Relaxed structures: Pm-3m RbAu(100) on I4/m Ga2Te5(121)

8 cells of RbAu(100) on 2 of Ga2Te5(121), with [01-1] along [11-3]; the film is strained by +3.6% and +2.3% in the plane and −2.8% along its normal. The learned potential PET-MAD placed the film on the substrate, for up to three pairs of terminations. DFT then relaxed up to 6 Å on each side of the interface, with the rest of the substrate held and the rest of the film rigid, and the same atoms of each slab alone.

The interface (48 Au, 28 Ga, 48 Rb and 70 Te atoms), relaxed in r2SCAN+rVV10:
194
Lattice="-5.329 10.4716 0 -7.9221 -10.4716 0 0 0 57.6" pbc="T T F"
Te -10.436 -4.457 6.724
Te -3.811 -4.457 6.724
Te -10.438 0.033 7.152
Te -3.813 0.033 7.152
Te -6.548 -7.051 7.288
Te -5.251 3.421 7.288
Ga -8.055 -5.007 7.433
Ga -6.758 5.465 7.433
Te -7.57 1.814 7.476
Te -0.945 1.814 7.476
Te -6.985 -2.65 7.813
Te -5.689 7.822 7.813
Ga -9.644 -2.304 7.968
Ga -3.019 -2.304 7.968
Ga -11.157 0.232 9.623
Ga -4.531 0.232 9.623
Te -7.208 0.561 9.943
Te -0.582 0.561 9.943
Te -8.649 -5.486 10.381
Te -7.353 4.985 10.381
Te -6.143 -3.668 10.541
Te -4.846 6.803 10.541
Te -10.28 -2.064 10.584
Te -3.654 -2.064 10.584
Te -10.415 2.398 10.969
Te -3.79 2.398 10.969
Ga -7.682 -7.737 11.289
Ga -6.386 2.735 11.289
Ga -9.459 -5.269 12.878
Ga -8.162 5.203 12.878
Te -5.444 -4.958 13.18
Te -4.148 5.513 13.18
Te -12.196 -0.514 13.543
Te -5.571 -0.514 13.543
Te -9.698 1.201 13.672
Te -3.073 1.201 13.672
Te -8.497 -7.556 13.801
Te -7.2 2.916 13.801
Te -8.624 -3.112 14.165
Te -7.327 7.36 14.165
Ga -11.235 -2.801 14.467
Ga -4.609 -2.801 14.467
Ga -13.011 -0.333 16.055
Ga -6.386 -0.333 16.055
Te -8.997 -0.023 16.357
Te -2.371 -0.023 16.357
Te -9.123 4.421 16.721
Te -2.498 4.421 16.721
Te -7.922 -4.335 16.85
Te -6.626 6.136 16.85
Te -5.424 -2.62 16.979
Te -4.128 7.852 16.979
Te -6.847 -8.648 17.342
Te -5.551 1.824 17.342
Ga -8.162 2.135 17.644
Ga -1.536 2.135 17.644
Ga -4.609 -5.869 19.233
Ga -3.313 4.602 19.233
Te -7.221 -5.559 19.535
Te -5.924 4.913 19.535
Te -7.347 -1.115 19.898
Te -6.051 9.357 19.898
Te -11.475 0.6 20.027
Te -4.849 0.6 20.027
Te -8.977 2.316 20.156
Te -2.351 2.316 20.156
Te -10.4 -3.712 20.519
Te -3.774 -3.712 20.519
Ga -6.386 -3.401 20.821
Ga -5.089 7.07 20.821
Ga -1.51 -0.898 22.437
Ga -8.112 -0.848 22.428
Te -10.743 -0.617 22.756
Te -4.124 -0.605 22.776
Te -4.198 3.784 23.014
Te -5.578 -6.634 23.119
Te -9.664 -4.863 23.096
Te -8.39 5.585 23.133
Te -7.174 -3.176 23.321
Te -5.911 7.238 23.303
Te -7.307 1.383 23.471
Te -0.63 1.117 23.844
Ga -9.835 1.559 23.942
Ga -3.188 1.539 24.023
Ga -4.958 4.107 25.501
Ga -6.294 -6.434 25.621
Te -8.874 -6.105 25.823
Te -7.58 4.252 25.85
Te -8.982 -1.895 26.355
Te -4.049 1.887 26.532
Te -10.675 1.747 26.58
Te -2.176 -1.934 26.651
Te -4.057 6.25 26.677
Te -6.798 -0.15 26.782
Au -4.768 -1.736 26.997
Te -5.521 -4.443 27.216
Te -13.235 0.005 27.228
Ga -6.597 6.185 27.337
Ga -8.161 -4.116 27.442
Rb -9.116 -7.27 29.019
Rb -10.214 -0.761 29.329
Rb -3.059 0.334 29.427
Rb -6.247 2.317 29.356
Au -7.025 5.353 29.606
Rb -10.125 3.504 29.701
Au -8.653 -4.176 29.883
Au -13.178 0.062 29.88
Rb -6.946 -1.582 29.962
Rb -3.766 -2.984 30.062
Rb -4.15 6.468 30.075
Au -6.398 -4.555 31.624
Au -3.57 3.252 31.588
Au -7.282 -8.517 31.736
Au -8.56 0.967 31.728
Au -6.164 8.778 31.751
Au -9.788 -3.057 32.115
Au -4.744 -0.422 32.139
Au -7.418 4.677 32.143
Rb -8.684 -5.735 33.724
Rb -3.39 -3.117 33.724
Rb -7.369 -1.808 33.724
Rb -11.348 -0.499 33.724
Rb -2.076 0.81 33.724
Rb -6.055 2.119 33.724
Rb -10.034 3.428 33.724
Rb -4.74 6.046 33.724
Au -7.351 -8.353 35.691
Au -6.037 -4.426 35.691
Au -10.016 -3.117 35.691
Au -4.722 -0.499 35.691
Au -8.701 0.81 35.691
Au -3.408 3.428 35.691
Au -7.387 4.737 35.691
Au -6.072 8.664 35.691
Rb -8.684 -5.735 37.658
Rb -3.39 -3.117 37.658
Rb -7.369 -1.808 37.658
Rb -11.348 -0.499 37.658
Rb -2.076 0.81 37.658
Rb -6.055 2.119 37.658
Rb -10.034 3.428 37.658
Rb -4.74 6.046 37.658
Au -7.351 -8.353 39.624
Au -6.037 -4.426 39.624
Au -10.016 -3.117 39.624
Au -4.722 -0.499 39.624
Au -8.701 0.81 39.624
Au -3.408 3.428 39.624
Au -7.387 4.737 39.624
Au -6.072 8.664 39.624
Rb -8.684 -5.735 41.591
Rb -3.39 -3.117 41.591
Rb -7.369 -1.808 41.591
Rb -11.348 -0.499 41.591
Rb -2.076 0.81 41.591
Rb -6.055 2.119 41.591
Rb -10.034 3.428 41.591
Rb -4.74 6.046 41.591
Au -7.351 -8.353 43.558
Au -6.037 -4.426 43.558
Au -10.016 -3.117 43.558
Au -4.722 -0.499 43.558
Au -8.701 0.81 43.558
Au -3.408 3.428 43.558
Au -7.387 4.737 43.558
Au -6.072 8.664 43.558
Rb -8.684 -5.735 45.525
Rb -3.39 -3.117 45.525
Rb -7.369 -1.808 45.525
Rb -11.348 -0.499 45.525
Rb -2.076 0.81 45.525
Rb -6.055 2.119 45.525
Rb -10.034 3.428 45.525
Rb -4.74 6.046 45.525
Au -6.04 -4.425 47.402
Au -8.704 0.811 47.402
Au -3.411 3.429 47.402
Au -6.076 8.665 47.402
Au -7.351 -8.351 47.491
Au -10.016 -3.115 47.491
Au -4.723 -0.498 47.491
Au -7.387 4.738 47.491
Rb -8.683 -5.737 49.427
Rb -3.39 -3.119 49.427
Rb -7.367 -1.806 49.418
Rb -11.348 -0.502 49.427
Rb -2.074 0.811 49.418
Rb -6.055 2.116 49.427
Rb -10.032 3.429 49.418
Rb -4.738 6.047 49.418
Au -6.042 -4.425 50.935
Au -8.707 0.811 50.935
Au -3.413 3.428 50.935
Au -6.078 8.664 50.935

The strained slab of Pm-3m RbAu(100) alone (48 Au and 48 Rb atoms), relaxed in r2SCAN+rVV10:
96
Lattice="-5.329 10.4716 0 -7.9221 -10.4716 0 0 0 38.4" pbc="T T F"
Rb -10.963 -0.316 7.557
Au -4.733 -0.465 7.909
Au -7.391 4.757 7.914
Rb -8.675 -5.69 8.156
Rb -2.061 0.685 9.569
Rb -9.909 3.44 9.648
Rb -4.852 6.167 9.6
Rb -3.465 -3.125 9.682
Rb -7.295 -1.647 9.674
Rb -5.935 2.21 9.687
Au -10.753 -1.645 10.58
Au -11.954 0.692 10.571
Au -7.801 -7.445 10.859
Au -9.553 -3.961 10.89
Au -6.792 -4.764 10.985
Au -2.633 3.835 10.959
Au -9.03 0.686 11.284
Au -5.757 8.85 11.371
Au -4.68 -0.457 11.691
Au -7.364 4.778 11.685
Rb -8.658 -5.702 13.594
Rb -3.365 -3.084 13.594
Rb -7.344 -1.775 13.594
Rb -11.323 -0.466 13.594
Rb -2.05 0.843 13.594
Rb -6.029 2.152 13.594
Rb -10.008 3.461 13.594
Rb -4.715 6.078 13.594
Au -7.326 -8.32 15.561
Au -6.011 -4.393 15.561
Au -9.99 -3.084 15.561
Au -4.697 -0.466 15.561
Au -8.676 0.843 15.561
Au -3.383 3.461 15.561
Au -7.362 4.769 15.561
Au -6.047 8.696 15.561
Rb -8.658 -5.702 17.528
Rb -3.365 -3.084 17.528
Rb -7.344 -1.775 17.528
Rb -11.323 -0.466 17.528
Rb -2.05 0.843 17.528
Rb -6.029 2.152 17.528
Rb -10.008 3.461 17.528
Rb -4.715 6.078 17.528
Au -7.326 -8.32 19.495
Au -6.011 -4.393 19.495
Au -9.99 -3.084 19.495
Au -4.697 -0.466 19.495
Au -8.676 0.843 19.495
Au -3.383 3.461 19.495
Au -7.362 4.769 19.495
Au -6.047 8.696 19.495
Rb -8.658 -5.702 21.462
Rb -3.365 -3.084 21.462
Rb -7.344 -1.775 21.462
Rb -11.323 -0.466 21.462
Rb -2.05 0.843 21.462
Rb -6.029 2.152 21.462
Rb -10.008 3.461 21.462
Rb -4.715 6.078 21.462
Au -7.326 -8.32 23.429
Au -6.011 -4.393 23.429
Au -9.99 -3.084 23.429
Au -4.697 -0.466 23.429
Au -8.676 0.843 23.429
Au -3.383 3.461 23.429
Au -7.362 4.769 23.429
Au -6.047 8.696 23.429
Rb -8.658 -5.702 25.396
Rb -3.365 -3.084 25.396
Rb -7.344 -1.775 25.396
Rb -11.323 -0.466 25.396
Rb -2.05 0.843 25.396
Rb -6.029 2.152 25.396
Rb -10.008 3.461 25.396
Rb -4.715 6.078 25.396
Au -6.015 -4.392 27.272
Au -8.679 0.844 27.272
Au -3.386 3.461 27.272
Au -6.05 8.697 27.272
Au -7.326 -8.319 27.362
Au -9.991 -3.083 27.362
Au -4.697 -0.465 27.362
Au -7.362 4.771 27.362
Rb -8.658 -5.705 29.297
Rb -3.365 -3.087 29.297
Rb -7.342 -1.774 29.288
Rb -11.323 -0.469 29.297
Rb -2.049 0.844 29.288
Rb -6.029 2.149 29.297
Rb -10.006 3.462 29.288
Rb -4.713 6.08 29.288
Au -6.017 -4.392 30.805
Au -8.681 0.843 30.805
Au -3.388 3.461 30.805
Au -6.053 8.697 30.805

The strained slab of Pm-3m RbAu(100) alone (48 Au and 48 Rb atoms), relaxed in r2SCAN+rVV10:
96
Lattice="-5.329 10.4716 0 -7.9221 -10.4716 0 0 0 35.84" pbc="T T F"
Rb -9.001 -6.229 6.577
Rb -3.703 -3.618 6.586
Rb -11.696 -1.01 6.58
Rb -6.375 1.621 6.576
Au -7.698 -8.859 8.246
Au -6.371 -4.901 8.237
Au -10.38 -3.633 8.25
Au -9.05 0.337 8.208
Au -3.747 2.964 8.226
Au -5.066 -1.009 8.25
Au -7.729 4.229 8.255
Au -6.415 8.183 8.27
Rb -7.731 -2.293 9.949
Rb -2.431 0.332 9.963
Rb -10.385 2.937 9.959
Rb -5.095 5.55 9.978
Rb -9.025 -6.226 10.215
Rb -3.739 -3.609 10.224
Rb -11.683 -0.987 10.216
Rb -6.402 1.621 10.21
Au -7.699 -8.843 12.002
Au -6.384 -4.916 12.002
Au -10.363 -3.607 12.002
Au -5.07 -0.989 12.002
Au -9.049 0.32 12.002
Au -3.756 2.937 12.002
Au -7.735 4.246 12.002
Au -6.42 8.173 12.002
Rb -9.031 -6.225 13.968
Rb -3.738 -3.607 13.968
Rb -7.717 -2.298 13.968
Rb -11.695 -0.989 13.968
Rb -2.423 0.32 13.968
Rb -6.402 1.629 13.968
Rb -10.381 2.937 13.968
Rb -5.088 5.555 13.968
Au -7.699 -8.843 15.935
Au -6.384 -4.916 15.935
Au -10.363 -3.607 15.935
Au -5.07 -0.989 15.935
Au -9.049 0.32 15.935
Au -3.756 2.937 15.935
Au -7.735 4.246 15.935
Au -6.42 8.173 15.935
Rb -9.031 -6.225 17.902
Rb -3.738 -3.607 17.902
Rb -7.717 -2.298 17.902
Rb -11.695 -0.989 17.902
Rb -2.423 0.32 17.902
Rb -6.402 1.629 17.902
Rb -10.381 2.937 17.902
Rb -5.088 5.555 17.902
Au -7.699 -8.843 19.869
Au -6.384 -4.916 19.869
Au -10.363 -3.607 19.869
Au -5.07 -0.989 19.869
Au -9.049 0.32 19.869
Au -3.756 2.937 19.869
Au -7.735 4.246 19.869
Au -6.42 8.173 19.869
Rb -9.031 -6.225 21.836
Rb -3.738 -3.607 21.836
Rb -7.717 -2.298 21.836
Rb -11.695 -0.989 21.836
Rb -2.423 0.32 21.836
Rb -6.402 1.629 21.836
Rb -10.381 2.937 21.836
Rb -5.088 5.555 21.836
Au -7.699 -8.843 23.803
Au -6.384 -4.916 23.803
Au -10.363 -3.607 23.803
Au -5.07 -0.989 23.803
Au -9.049 0.32 23.803
Au -3.756 2.937 23.803
Au -7.735 4.246 23.803
Au -6.42 8.173 23.803
Rb -7.715 -2.301 25.613
Rb -2.421 0.317 25.613
Rb -10.379 2.935 25.613
Rb -5.086 5.553 25.613
Rb -9.035 -6.225 25.824
Rb -3.741 -3.607 25.824
Rb -11.699 -0.99 25.824
Rb -6.406 1.628 25.824
Au -7.698 -8.831 27.582
Au -6.386 -4.927 27.564
Au -10.363 -3.595 27.582
Au -5.07 -0.977 27.582
Au -9.05 0.309 27.564
Au -3.757 2.927 27.564
Au -7.734 4.259 27.582
Au -6.421 8.163 27.564
Rb -7.703 -2.31 29.311
Rb -2.41 0.308 29.311
Rb -10.367 2.926 29.311
Rb -5.074 5.544 29.311
